Relaxed structures from a DFT study of a regular O atom near the interface of amorphous Al2O3 on amorphous In3GaZn2O8

They can include metastable forms and reference structures, such as a clean host or a free molecule. Learned potentials proposed many of the starting structures, and made any amorphous part.

A reaction's end (Al52Ga10HIn30O158Zn20, charge +1), relaxed in r2SCAN:
271
Lattice="11 0 0 0 11 0 0 0 26.1985" pbc="T T T"
O 7.694 9.488 0.078
O 0.348 10.053 0.215
In 8.246 3.607 0.286
In 2.568 3.706 0.665
O 5.586 7.216 0.71
Zn 3.631 0.312 0.756
O 5.953 3.205 1.14
O 9.285 5.152 1.053
Ga 5.725 5.274 1.064
In 3.47 7.459 1.114
In 9.549 9.038 1.135
O 1.303 7.721 1.167
Zn 7.645 0.735 1.295
O 3.843 5.23 1.416
In 0.152 5.961 1.452
O 9.029 2.215 1.671
Zn 10.974 2.322 1.667
O 3.287 9.676 1.762
O 3.28 2.011 1.92
Zn 1.354 9.777 1.979
O 6.072 0.189 2.346
O 0.986 3.895 2.283
O 9.398 7.469 2.447
O 8.9 10.55 2.463
O 0.829 0.741 2.635
Zn 8.444 5.703 2.716
In 5.32 2.106 2.784
O 6.519 5.622 2.775
O 3.902 7.242 3.181
Zn 4.124 5.178 3.427
Ga 2.337 1.512 3.483
Zn 8.845 2.775 3.542
O 0.557 6.465 3.617
O 0.219 9.382 3.625
In 4.229 9.391 3.622
Ga 10.26 0.006 3.674
O 7.162 1.995 3.965
O 9.432 4.522 4.032
Ga 10.185 7.679 4.144
O 3.638 0.38 4.24
O 4.714 3.518 4.194
O 6.135 8.919 4.186
In 7.206 10.709 4.179
In 0.643 4.378 4.338
Zn 2.288 7.082 4.321
O 10.039 1.569 4.573
In 6.424 6.885 4.589
O 2.644 5.253 4.822
O 1.792 2.542 4.906
O 8.532 7.153 5.05
O 2.914 8.696 5.236
Zn 1.154 9.461 5.39
O 8.958 10.224 5.398
In 6.303 2.921 5.63
O 6.857 5.018 5.695
O 10.846 8.07 5.912
O 6.382 0.48 6.008
Zn 4.335 0.507 6.051
In 8.964 4.992 6.098
In 3.142 3.891 6.223
O 0.117 4.84 6.315
O 5.13 6.925 6.257
In 9.154 1.094 6.455
Zn 1.195 1.576 6.55
O 4.528 2.375 6.616
O 8.12 2.975 6.756
In 8.912 8.416 6.859
O 1.158 10.647 6.857
Zn 0.398 6.549 7.111
In 3.885 8.253 7.144
Zn 5.861 5.499 7.334
O 10.617 2.027 7.492
O 4.302 10.297 7.596
O 9.382 6.422 7.676
O 2.134 2.826 7.751
O 1.794 7.757 7.876
O 7.183 8.738 7.949
In 6.436 10.759 8.024
O 4.173 4.718 8.076
Ga 0.943 9.47 8.23
O 8.383 0.535 8.349
In 4.007 2.541 8.715
O 10.181 9.145 8.775
O 5.961 1.712 8.919
In 7.783 2.781 8.861
O 6.833 4.834 8.917
In 0.384 3.024 9.11
O 4.395 8.027 9.236
Zn 8.649 5.594 9.275
O 9.447 3.846 9.713
Zn 2.278 7.508 9.832
O 1.825 9.642 9.846
In 6.578 8.152 9.901
In 3.968 10.1 9.879
O 3.275 1.06 9.991
In 4.817 5.21 10.06
In 9.278 0.075 10.162
O 6.099 10.194 10.168
Ga 10.159 8.051 10.34
O 10.875 1.328 10.352
O 1.843 3.752 10.391
O 8.504 7.205 10.408
O 0.524 6.896 10.605
Zn 1.517 0.439 10.666
O 4.633 3.251 10.72
Zn 5.964 1.638 10.927
O 7.965 1.666 10.859
O 3.206 6.322 11.06
O 6.02 6.496 11.156
O 9.861 9.519 11.506
Ga 3.002 2.774 11.578
In 9.225 2.949 11.871
In 1.426 5.32 11.852
O 3.74 9.539 12.004
Zn 7.872 6.394 12.151
O 2.108 1.311 12.315
In 4.498 7.481 12.307
O 10.842 4.007 12.425
O 7.956 4.536 12.601
O 5.313 1.235 12.681
O 6.255 8.58 12.674
O 2.908 4.108 12.849
Zn 5.519 10.351 12.803
O 10.012 1.392 13.281
Ga 9.922 8.974 13.292
O 8.707 7.572 13.491
Ga 0.83 1.45 13.59
In 2.459 9.479 13.64
O 0.625 8.392 13.72
O 0.901 5.677 14.015
O 3.397 7.544 14.005
Ga 5.891 2.06 14.196
O 5.678 3.905 14.242
Al 10.951 4.235 14.153
Al 7.522 4.223 14.285
O 7.704 2.419 14.449
Zn 3.845 4.499 14.376
In 7.138 8.52 14.579
O 1.314 10.964 14.566
O 0.925 2.89 14.725
O 6.348 10.467 14.668
O 9.401 9.929 14.814
Al 0.748 7.106 14.943
O 9.442 4.498 15.049
In 9.141 1.08 15.204
O 7.277 5.717 15.352
O 3.063 9.407 15.718
O 5.241 1.588 15.919
O 4.043 5.789 15.901
O 10.205 7.268 15.855
Al 3.635 7.656 15.851
O 5.614 7.704 15.937
Al 8.966 5.987 15.956
O 1.916 6.908 16.221
Al 6.138 0.079 16.284
O 3.002 3.545 16.271
Al 9.761 8.972 16.306
Al 1.815 10.545 16.259
Al 5.763 5.876 16.387
Al 1.221 2.659 16.481
O 8.075 8.477 16.624
O 10.383 2.073 16.683
Al 2.37 5.213 16.687
O 7.821 0.41 16.789
O 2.05 1.163 16.875
Al 4.535 2.891 16.94
O 0.28 9.742 16.931
O 0.642 4.33 17.032
O 5.727 4.204 17.216
Al 9.769 3.601 17.373
O 5.488 9.873 17.398
O 8.883 5.189 17.542
Al 6.526 8.301 17.486
O 8.029 2.909 17.816
O 3.848 7.778 17.867
O 6.607 6.436 17.965
Al 7.253 4.481 18.11
O 2.579 10.288 18.223
Al 7.906 1.254 18.335
Al 4.074 9.433 18.343
O 4.196 2.06 18.439
O 2.54 5.325 18.444
Al 2.538 1.166 18.699
Al 0.821 9.647 18.666
O 1.423 2.598 18.821
Al 2.693 6.987 18.942
Al 1.094 4.397 19.071
O 6.456 0.649 19.172
O 10.187 3.522 19.173
O 1.316 8.033 19.166
O 6.805 8.588 19.247
O 10.134 9.122 19.268
O 9.31 0.919 19.368
O 0.031 5.786 19.446
Al 10.872 1.885 19.536
O 0.762 0.23 19.564
Al 7.197 6.856 19.684
O 7.477 4.783 19.869
Al 9.42 5.072 19.936
Al 10.648 7.471 19.904
Al 5.055 1.598 19.951
O 8.907 6.845 20.037
O 4.515 9.419 20.146
Al 6.362 10.052 20.276
Al 9.463 10.386 20.256
O 3.341 0.931 20.398
O 3.406 6.822 20.548
O 5.868 2.911 20.941
O 1.823 4.345 20.907
O 5.912 6.452 20.872
O 7.952 10.246 21.067
O 0.42 1.927 21.286
Al 6.113 4.703 21.303
Al 4.797 7.823 21.284
Al 0.927 0.215 21.446
O 5.563 0.435 21.406
Al 3.776 10.544 21.484
O 9.824 4.654 21.618
Al 2.922 5.536 21.645
O 0.129 7.462 21.623
O 2.064 9.867 21.567
O 10.388 10.429 21.742
O 6.13 8.835 21.987
Al 1.364 3.119 22.088
O 4.343 4.632 22.238
Al 6.459 1.786 22.262
Al 1.677 8.176 22.385
Al 0.093 5.773 22.511
O 3.594 8.277 22.59
Al 7.536 9.596 22.641
O 8.134 2.297 22.677
O 7.159 4.875 22.822
O 1.858 6.327 22.812
O 2.744 2.417 23.017
Al 8.801 4.107 22.954
O 0.626 4.055 23.342
O 3.952 10.92 23.3
Al 10.446 10.02 23.433
O 0.962 0.428 23.476
Al 4.114 3.428 23.526
O 8.95 8.929 23.494
O 7.052 0.058 23.646
O 5.575 2.426 23.684
O 9.795 5.902 23.752
Al 2.62 0.863 23.905
O 0.722 8.811 23.867
Al 8.447 1.447 24.231
Al 6.525 5.779 24.224
O 4.985 6.478 24.174
Al 4.101 7.935 24.217
Al 9.23 7.387 24.402
Al 5.384 10.826 24.367
O 9.76 0.292 24.608
O 9.32 3.39 24.576
O 7.531 7.134 24.829
O 5.351 9.119 24.843
Al 0.056 3.83 24.969
O 3.988 3.419 25.305
Al 0.489 0.606 25.372
O 2.792 8.063 25.371
H 8.01 9.899 25.45
O 2.296 0.65 25.587
Al 5.624 2.527 25.617
O 6.595 4.687 25.607
Al 1.002 8.393 25.624
O 7.441 1.803 25.665
O 5.069 0.809 25.773
O 10.244 7.753 25.792
Al 6.487 8.182 25.802
O 0.345 2.308 25.907
O 1.025 4.915 25.981

A reaction's end (Al52Ga10HIn30O158Zn20, charge +1), relaxed in r2SCAN:
271
Lattice="11 0 0 0 11 0 0 0 26.1985" pbc="T T T"
O 7.58 9.501 0.247
O 0.321 10.054 0.219
In 8.249 3.549 0.367
In 2.553 3.75 0.641
O 5.531 7.199 0.617
Zn 3.562 0.405 0.794
Zn 7.296 0.316 1.029
O 9.226 5.186 1.031
Ga 5.735 5.289 1.07
In 3.441 7.421 1.131
In 9.432 9.071 1.078
O 5.976 3.228 1.192
O 1.312 7.728 1.152
O 3.851 5.227 1.411
In 0.096 6.014 1.438
Zn 0.007 2.417 1.643
O 9.12 2.21 1.684
O 3.296 9.685 1.707
O 3.278 2.068 1.911
Zn 1.352 9.727 1.962
O 1.012 3.974 2.266
O 5.918 0.131 2.416
O 9.447 7.484 2.417
O 8.835 10.555 2.505
O 0.86 0.793 2.561
Zn 8.455 5.727 2.743
In 5.331 2.105 2.817
O 6.521 5.674 2.759
O 3.919 7.263 3.176
Zn 4.131 5.193 3.439
Ga 10.304 0.09 3.505
Ga 2.33 1.557 3.479
Zn 8.852 2.74 3.528
O 0.574 6.511 3.616
O 0.224 9.444 3.615
In 4.273 9.454 3.571
O 7.16 1.976 3.964
O 9.438 4.504 4.021
Ga 10.193 7.725 4.132
O 3.591 0.406 4.237
O 4.719 3.532 4.197
O 6.143 8.927 4.206
In 7.245 10.708 4.192
In 0.647 4.433 4.325
Zn 2.307 7.124 4.33
O 10.029 1.512 4.583
In 6.422 6.899 4.602
O 2.655 5.286 4.828
O 1.766 2.583 4.893
O 8.543 7.138 5.018
O 2.934 8.746 5.214
Zn 1.159 9.502 5.378
O 8.861 10.173 5.546
In 6.304 2.899 5.644
O 6.855 5.013 5.693
O 10.85 8.1 5.899
Zn 4.304 0.513 6.048
O 6.335 0.495 6
In 8.964 4.984 6.084
In 3.127 3.919 6.235
O 0.119 4.858 6.308
O 5.12 6.921 6.263
In 9.171 1.055 6.475
Zn 1.184 1.598 6.538
O 4.501 2.388 6.609
O 8.127 2.957 6.749
In 8.889 8.418 6.863
O 1.155 10.668 6.864
Zn 0.389 6.575 7.087
In 3.882 8.27 7.133
Zn 5.859 5.494 7.332
O 10.61 2.038 7.495
O 4.287 10.31 7.605
O 9.369 6.428 7.663
O 2.121 2.84 7.752
O 1.79 7.768 7.868
O 7.158 8.731 7.975
In 6.43 10.758 8.011
O 4.168 4.722 8.082
Ga 0.933 9.477 8.224
O 8.369 0.544 8.376
In 4 2.54 8.709
O 10.176 9.146 8.784
O 5.953 1.714 8.911
In 7.785 2.774 8.857
O 6.829 4.826 8.916
In 0.376 3.027 9.113
O 4.374 8.036 9.242
Zn 8.639 5.599 9.264
O 9.441 3.853 9.72
Zn 2.283 7.505 9.824
O 1.812 9.65 9.845
In 6.566 8.161 9.919
In 3.953 10.108 9.876
O 3.257 1.073 9.999
In 4.818 5.203 10.061
In 9.264 0.071 10.18
O 6.081 10.208 10.184
Ga 10.16 8.048 10.341
O 10.856 1.337 10.368
O 1.83 3.746 10.401
O 8.504 7.201 10.415
O 0.531 6.898 10.614
Zn 1.496 0.438 10.667
O 4.63 3.246 10.721
Zn 5.958 1.631 10.92
O 7.957 1.67 10.875
O 3.204 6.312 11.062
O 6.02 6.489 11.159
O 9.858 9.512 11.518
Ga 2.997 2.759 11.571
In 9.231 2.948 11.87
In 1.423 5.313 11.858
O 3.736 9.532 12.005
Zn 7.876 6.384 12.151
O 2.103 1.298 12.319
In 4.493 7.475 12.302
O 10.837 4.008 12.45
O 7.972 4.535 12.634
O 5.311 1.228 12.683
O 6.255 8.572 12.67
Zn 5.521 10.344 12.784
O 2.901 4.089 12.85
O 10.014 1.387 13.291
Ga 9.924 8.961 13.299
O 8.707 7.56 13.503
Ga 0.833 1.44 13.597
In 2.461 9.47 13.641
O 0.627 8.379 13.73
O 0.909 5.662 14.036
O 3.401 7.537 14.007
Ga 5.89 2.041 14.2
Al 10.957 4.221 14.178
O 5.673 3.888 14.255
Al 7.509 4.204 14.302
Zn 3.839 4.483 14.374
O 7.701 2.405 14.467
In 7.137 8.514 14.576
O 1.314 10.95 14.571
O 0.931 2.872 14.741
O 6.339 10.454 14.669
O 9.404 9.917 14.822
Al 0.753 7.096 14.953
O 9.467 4.465 15.123
In 9.15 1.071 15.209
O 7.284 5.693 15.37
O 3.071 9.396 15.727
Al 3.638 7.644 15.85
O 5.242 1.573 15.929
O 4.044 5.775 15.9
O 10.211 7.257 15.866
O 5.618 7.689 15.94
Al 8.967 5.984 15.979
O 1.922 6.903 16.23
Al 6.138 0.064 16.285
O 3.005 3.533 16.28
Al 9.765 8.96 16.313
Al 1.817 10.53 16.258
Al 5.76 5.861 16.392
Al 1.233 2.643 16.498
O 8.079 8.456 16.629
O 10.395 2.054 16.702
Al 2.376 5.206 16.692
O 7.824 0.392 16.785
O 2.063 1.143 16.881
Al 4.537 2.879 16.945
O 0.29 9.723 16.937
O 0.652 4.324 17.036
O 5.725 4.194 17.227
Al 9.777 3.61 17.336
O 5.496 9.859 17.41
Al 6.529 8.282 17.487
O 8.887 5.197 17.572
O 8.034 2.908 17.79
O 3.859 7.755 17.88
O 6.604 6.424 17.972
Al 7.256 4.472 18.111
O 2.59 10.27 18.241
Al 7.913 1.256 18.316
Al 4.08 9.41 18.347
O 4.194 2.055 18.448
O 2.549 5.312 18.451
Al 2.538 1.149 18.703
Al 0.835 9.63 18.672
O 1.428 2.589 18.811
Al 2.712 6.967 18.966
Al 1.098 4.386 19.065
O 6.461 0.655 19.16
O 10.186 3.513 19.154
O 1.334 8.018 19.189
O 6.806 8.574 19.252
O 10.143 9.105 19.264
O 9.298 0.904 19.366
O 0.041 5.774 19.448
O 0.76 0.227 19.548
Al 10.863 1.876 19.509
Al 7.203 6.842 19.686
O 7.478 4.763 19.873
Al 9.425 5.057 19.922
Al 10.651 7.456 19.902
Al 5.05 1.589 19.953
O 8.912 6.831 20.03
O 4.537 9.392 20.159
Al 6.362 10.066 20.232
Al 9.449 10.364 20.244
O 3.349 0.912 20.401
O 3.438 6.789 20.571
O 5.894 2.885 20.95
O 1.829 4.333 20.914
O 5.934 6.438 20.888
O 7.934 10.2 21.05
O 0.402 1.927 21.265
Al 6.14 4.686 21.308
Al 4.823 7.803 21.32
Al 0.9 0.214 21.432
O 5.577 0.403 21.388
O 2.036 9.862 21.539
Al 3.759 10.506 21.474
O 9.822 4.654 21.613
O 0.119 7.449 21.625
Al 2.936 5.506 21.665
O 10.363 10.427 21.731
Al 1.333 3.114 22.084
O 6.114 8.791 22.116
Al 6.542 1.735 22.206
O 4.357 4.572 22.254
Al 1.653 8.181 22.37
Al 0.086 5.772 22.507
O 3.567 8.316 22.57
O 8.155 2.329 22.692
Al 7.548 9.582 22.65
O 7.151 4.859 22.846
O 1.867 6.33 22.814
O 2.706 2.394 23.015
Al 8.819 4.142 22.985
O 0.607 4.064 23.337
O 3.93 10.918 23.284
O 0.935 0.414 23.436
Al 10.436 10.034 23.434
Al 4.121 3.332 23.499
O 8.972 8.917 23.47
O 7.09 0.099 23.574
O 5.513 2.177 23.66
O 9.76 5.892 23.741
Al 2.57 0.826 23.869
O 0.722 8.817 23.863
O 5 6.521 24.071
Al 5.415 0.197 24.227
Al 6.518 5.787 24.235
Al 4.039 7.9 24.177
Al 8.476 1.472 24.251
Al 9.221 7.396 24.4
O 9.787 0.328 24.604
O 9.319 3.38 24.612
O 7.512 7.158 24.838
Al 0.053 3.846 24.972
O 5.238 9.241 24.97
O 4.02 3.405 25.277
Al 0.474 0.609 25.391
O 2.796 8.089 25.372
O 2.293 0.59 25.552
O 6.553 4.634 25.582
Al 0.98 8.41 25.624
O 7.411 1.797 25.663
Al 5.643 2.588 25.693
H 4.672 9.539 25.708
O 5.094 0.819 25.844
O 10.242 7.742 25.788
O 0.434 2.336 25.883
Al 6.566 8.225 25.884
O 1.006 4.96 25.965

A reaction's end (Al52Ga10HIn30O158Zn20, charge +1), relaxed in r2SCAN:
271
Lattice="11 0 0 0 11 0 0 0 26.1985" pbc="T T T"
In 8.321 3.66 0.173
O 0.408 10.148 0.189
O 7.419 9.248 0.5
In 2.526 3.674 0.587
O 5.496 7.043 0.614
Zn 3.6 0.334 0.724
O 9.307 5.236 0.98
O 5.935 3.161 1.145
Ga 5.681 5.166 1.071
In 3.442 7.4 1.096
In 9.48 9.107 1.146
O 1.308 7.774 1.173
H 6.876 9.715 1.179
Zn 7.711 0.939 1.349
O 3.796 5.158 1.437
In 0.178 6.002 1.48
Zn 10.985 2.41 1.595
O 9.043 2.356 1.672
O 3.303 9.693 1.732
O 3.278 2.022 1.896
Zn 1.359 9.797 1.947
O 6.173 0.147 2.269
O 0.983 3.943 2.288
O 8.939 10.652 2.444
O 9.403 7.514 2.466
O 0.842 0.817 2.593
Zn 8.444 5.742 2.65
O 6.527 5.608 2.747
In 5.294 2.041 2.776
O 3.896 7.231 3.164
Zn 4.07 5.127 3.413
Ga 2.35 1.553 3.465
Ga 10.334 0.097 3.603
Zn 8.821 2.823 3.565
O 0.561 6.498 3.632
O 0.231 9.445 3.619
In 4.216 9.381 3.598
O 7.151 1.972 3.933
O 9.421 4.569 4.009
O 6.14 8.914 4.111
O 3.698 0.423 4.179
O 4.702 3.482 4.177
Ga 10.171 7.706 4.154
In 7.229 10.697 4.185
In 0.628 4.395 4.338
Zn 2.297 7.094 4.326
O 10.015 1.588 4.575
In 6.409 6.873 4.551
O 2.638 5.259 4.83
O 1.786 2.546 4.904
O 8.51 7.162 5.06
O 2.918 8.722 5.223
Zn 1.145 9.477 5.381
O 8.916 10.207 5.452
In 6.291 2.91 5.609
O 6.831 5.011 5.676
O 10.836 8.091 5.908
Zn 4.323 0.511 6.031
O 6.361 0.481 5.989
In 8.94 5.022 6.077
In 3.134 3.895 6.227
O 5.137 6.952 6.243
O 0.093 4.848 6.31
In 9.15 1.087 6.455
Zn 1.192 1.58 6.55
O 4.515 2.376 6.613
O 8.113 2.975 6.731
In 8.885 8.431 6.862
O 1.177 10.653 6.854
Zn 0.381 6.562 7.1
In 3.884 8.267 7.14
Zn 5.848 5.51 7.316
O 10.613 2.006 7.502
O 4.287 10.314 7.588
O 2.122 2.835 7.748
O 9.371 6.439 7.67
O 1.789 7.764 7.863
O 7.164 8.75 7.972
In 6.42 10.769 8.015
O 4.166 4.729 8.068
Ga 0.938 9.475 8.221
O 8.365 0.543 8.346
In 3.998 2.547 8.711
In 7.776 2.786 8.842
O 10.175 9.157 8.771
O 5.951 1.722 8.906
O 6.826 4.839 8.899
In 0.375 3.031 9.105
O 4.376 8.047 9.239
Zn 8.637 5.603 9.264
O 9.439 3.853 9.694
Zn 2.284 7.51 9.819
O 1.811 9.653 9.842
In 6.571 8.177 9.925
In 3.95 10.115 9.879
O 3.256 1.077 9.997
In 9.273 0.075 10.147
In 4.826 5.206 10.053
O 6.076 10.221 10.174
Ga 10.16 8.055 10.332
O 10.856 1.345 10.364
O 1.847 3.746 10.38
O 8.504 7.212 10.403
O 0.529 6.9 10.592
Zn 1.494 0.443 10.668
O 4.635 3.251 10.715
O 7.96 1.665 10.847
Zn 5.965 1.634 10.918
O 3.209 6.317 11.05
O 6.019 6.5 11.149
O 9.86 9.523 11.499
Ga 3.002 2.759 11.568
In 1.432 5.315 11.834
In 9.23 2.942 11.85
O 3.73 9.541 12.002
Zn 7.879 6.384 12.138
O 2.099 1.303 12.319
In 4.492 7.484 12.297
O 10.848 4.002 12.399
O 7.941 4.523 12.568
O 5.303 1.241 12.675
O 6.252 8.588 12.651
O 2.901 4.092 12.842
Zn 5.513 10.357 12.793
O 10.005 1.399 13.285
Ga 9.918 8.976 13.283
O 8.701 7.573 13.477
Ga 0.824 1.446 13.595
In 2.451 9.48 13.638
O 0.62 8.388 13.711
O 0.905 5.671 14
O 3.398 7.542 13.999
Al 10.948 4.231 14.125
Ga 5.881 2.068 14.187
O 5.677 3.913 14.229
Al 7.528 4.223 14.261
O 7.694 2.419 14.448
Zn 3.846 4.51 14.357
In 7.13 8.511 14.565
O 1.3 10.959 14.571
O 0.91 2.89 14.729
O 6.341 10.457 14.659
O 9.401 9.93 14.806
Al 0.745 7.098 14.929
O 9.427 4.512 14.978
In 9.131 1.084 15.203
O 7.271 5.717 15.333
O 3.051 9.4 15.714
O 10.2 7.259 15.84
Al 3.632 7.651 15.844
O 5.233 1.584 15.908
O 4.042 5.779 15.895
Al 8.967 5.969 15.927
O 5.613 7.696 15.93
O 1.911 6.897 16.209
Al 6.131 0.074 16.271
O 2.989 3.536 16.275
Al 9.757 8.964 16.292
Al 1.801 10.534 16.263
Al 5.764 5.865 16.376
Al 1.207 2.653 16.485
O 8.071 8.48 16.612
O 10.37 2.073 16.693
Al 2.367 5.206 16.68
O 7.811 0.408 16.785
O 2.03 1.153 16.88
Al 4.527 2.882 16.935
O 0.267 9.731 16.94
O 0.628 4.321 17.056
O 5.728 4.192 17.212
Al 9.766 3.584 17.421
O 5.485 9.869 17.388
O 8.879 5.164 17.505
Al 6.527 8.297 17.474
O 8.027 2.891 17.843
O 3.846 7.776 17.849
O 6.614 6.425 17.956
Al 7.258 4.47 18.103
O 2.571 10.273 18.221
Al 7.902 1.232 18.343
Al 4.075 9.429 18.338
O 4.188 2.038 18.429
O 2.537 5.324 18.434
Al 2.523 1.148 18.703
Al 0.815 9.638 18.677
O 1.412 2.588 18.825
Al 2.697 6.986 18.926
Al 1.103 4.391 19.073
O 6.457 0.617 19.183
O 10.17 3.513 19.221
O 1.311 8.015 19.16
O 6.817 8.579 19.235
O 10.14 9.114 19.299
O 9.306 0.904 19.382
O 0.029 5.764 19.489
O 0.765 0.225 19.577
Al 10.87 1.872 19.55
Al 7.206 6.851 19.671
Al 5.044 1.56 19.933
O 7.492 4.763 19.866
Al 10.655 7.461 19.921
Al 9.421 5.066 20
O 8.91 6.836 20.049
O 4.521 9.4 20.138
Al 6.368 10.023 20.289
Al 9.464 10.377 20.282
O 3.346 0.899 20.393
O 3.434 6.815 20.517
O 5.923 6.432 20.85
O 5.876 2.878 20.91
O 1.855 4.331 20.874
O 7.954 10.227 21.093
O 0.417 1.934 21.296
Al 6.103 4.683 21.268
Al 4.809 7.802 21.27
O 5.55 0.397 21.413
Al 0.927 0.219 21.475
Al 3.772 10.504 21.498
Al 2.952 5.524 21.604
O 0.145 7.451 21.635
O 2.054 9.858 21.561
O 9.774 4.7 21.72
O 10.388 10.434 21.766
O 6.148 8.794 21.963
Al 1.407 3.111 22.067
Al 6.412 1.756 22.232
O 4.366 4.61 22.191
Al 1.696 8.182 22.385
Al 0.171 5.785 22.542
O 3.621 8.308 22.569
Al 7.552 9.514 22.65
O 8.117 2.142 22.688
O 7.159 4.792 22.782
O 1.94 6.35 22.775
Al 8.713 3.873 22.857
O 2.797 2.402 22.957
O 0.732 4.092 23.303
O 3.952 10.893 23.328
O 0.993 0.448 23.469
Al 4.136 3.427 23.499
O 8.982 8.865 23.47
Al 10.454 9.991 23.451
O 5.591 2.413 23.664
O 7.03 10.949 23.678
Al 2.646 0.893 23.899
O 0.75 8.818 23.869
O 10.208 5.998 24.009
O 5.045 6.466 24.071
Al 8.311 1.181 24.224
Al 6.556 5.71 24.192
Al 4.099 7.886 24.194
Al 5.37 10.747 24.408
O 9.309 3.594 24.5
Al 9.303 7.384 24.455
O 9.776 0.276 24.59
O 7.59 7.05 24.829
Al 10.997 4.159 24.881
O 5.353 9.043 24.855
Al 0.477 0.731 25.337
O 4.003 3.432 25.27
O 2.792 8.038 25.353
O 2.292 0.839 25.587
Al 5.643 2.539 25.6
O 6.559 4.589 25.561
Al 1.008 8.459 25.636
O 7.476 1.809 25.652
O 5.082 0.803 25.764
O 0.283 2.466 25.836
O 10.216 7.908 25.848
Al 6.462 8.041 25.794
O 1.084 5.024 25.996
